Relaxed surfaces of AlMn4B5 (Cmcm)

Miller indices refer to the conventional cell with roughly a = 3.0 Å, b = 40.4 Å, c = 3.0 Å. A slab's termination, or an adsorbate's site, needn't be the most stable one. Unless it was free, the lattice is the bulk crystal's, which may come from another functional.

A (010) slab (2 Al, 10 B and 8 Mn atoms, net moment 15 μB), relaxed in RPBE:
20
Lattice="2.9726 0 0 0 2.9764 0 0 0 32.6082" pbc="T T F"
Al 0 2.232 7.081
Mn 1.486 0.744 8.735
B 0 2.232 9.383
B 0 0.744 10.302
Mn 1.486 2.232 11.187
B 0 0.744 12.036
B 0 2.232 13.006
Mn 1.486 0.744 13.569
Mn 0 2.232 15.211
B 1.486 0.744 15.781
B 1.486 2.232 16.828
Mn 0 0.744 17.397
Mn 1.486 2.232 19.039
B 0 0.744 19.602
B 0 2.232 20.572
Mn 1.486 0.744 21.422
B 0 2.232 22.306
B 0 0.744 23.225
Mn 1.486 2.232 23.873
Al 0 0.744 25.528

A (010) slab with O added as an adsorbate (8 Al, 40 B, 32 Mn and 1 O atoms, net moment 58.5 μB), relaxed in RPBE with the first 64 atoms held:
81
Lattice="0 5.9528 0 -5.9452 -2.9764 0 0 0 32.6082" pbc="T T F"
Al -2.973 -0.744 5.831
Al -2.973 2.232 5.831
Al 0 2.232 5.831
Al 0 5.209 5.831
Mn -4.459 -2.232 7.485
Mn -4.459 0.744 7.485
Mn -1.486 0.744 7.485
Mn -1.486 3.721 7.485
B -2.973 -0.744 8.133
B -2.973 2.232 8.133
B 0 2.232 8.133
B 0 5.209 8.133
B -2.973 0.744 9.052
B 0 0.744 9.052
B -2.973 3.721 9.052
B 0 3.721 9.052
Mn -4.459 -0.744 9.937
Mn -1.486 -0.744 9.937
Mn -4.459 2.232 9.937
Mn -1.486 2.232 9.937
B -2.973 0.744 10.786
B 0 0.744 10.786
B -2.973 3.721 10.786
B 0 3.721 10.786
B -2.973 -0.744 11.756
B -2.973 2.232 11.756
B 0 2.232 11.756
B 0 5.209 11.756
Mn -4.459 -2.232 12.319
Mn -4.459 0.744 12.319
Mn -1.486 0.744 12.319
Mn -1.486 3.721 12.319
Mn -2.973 -0.744 13.961
Mn -2.973 2.232 13.961
Mn 0 2.232 13.961
Mn 0 5.209 13.961
B -4.459 -2.232 14.531
B -4.459 0.744 14.531
B -1.486 0.744 14.531
B -1.486 3.721 14.531
B -4.459 -0.744 15.578
B -1.486 -0.744 15.578
B -4.459 2.232 15.578
B -1.486 2.232 15.578
Mn -2.973 0.744 16.147
Mn 0 0.744 16.147
Mn -2.973 3.721 16.147
Mn 0 3.721 16.147
Mn -4.459 -0.744 17.789
Mn -1.486 -0.744 17.789
Mn -4.459 2.232 17.789
Mn -1.486 2.232 17.789
B -2.973 0.744 18.352
B 0 0.744 18.352
B -2.973 3.721 18.352
B 0 3.721 18.352
B -2.973 -0.744 19.322
B -2.973 2.232 19.322
B 0 2.232 19.322
B 0 5.209 19.322
Mn -4.459 -2.232 20.172
Mn -4.459 0.744 20.172
Mn -1.486 0.744 20.172
Mn -1.486 3.721 20.172
B 0 5.209 21.049
B -2.998 -0.744 21.056
B -2.948 2.232 21.056
B 0 2.232 21.073
B -2.973 0.744 21.961
B 0 0.744 21.983
B -2.973 3.721 21.961
B 0 3.721 21.983
Mn -1.5 -0.744 22.557
Mn -4.445 2.232 22.557
Mn -4.477 -0.744 22.707
Mn -1.469 2.232 22.707
Al -2.973 0.744 24.224
Al -2.973 3.721 24.224
Al 0 0.632 24.327
Al 0 3.832 24.327
O 0 5.209 25.461
